Relaxed crystal structures

WGeSi (P4/nmm), relaxed in r2SCAN:
{"group": "P4/nmm", "origin": 2, "cell": {"a": 3.427, "c": 7.663}, "sites": [["W", "2c", 0.25, 0.25, 0.2466], ["Si", "2a", 0.75, 0.25, 0], ["Ge", "2c", 0.25, 0.25, 0.6041]]}

ReGaSi (P4/nmm), relaxed in r2SCAN:
{"group": "P4/nmm", "origin": 2, "cell": {"a": 3.39, "c": 7.604}, "sites": [["Re", "2c", 0.25, 0.25, 0.2351], ["Si", "2a", 0.75, 0.25, 0], ["Ga", "2c", 0.25, 0.25, 0.5979]]}
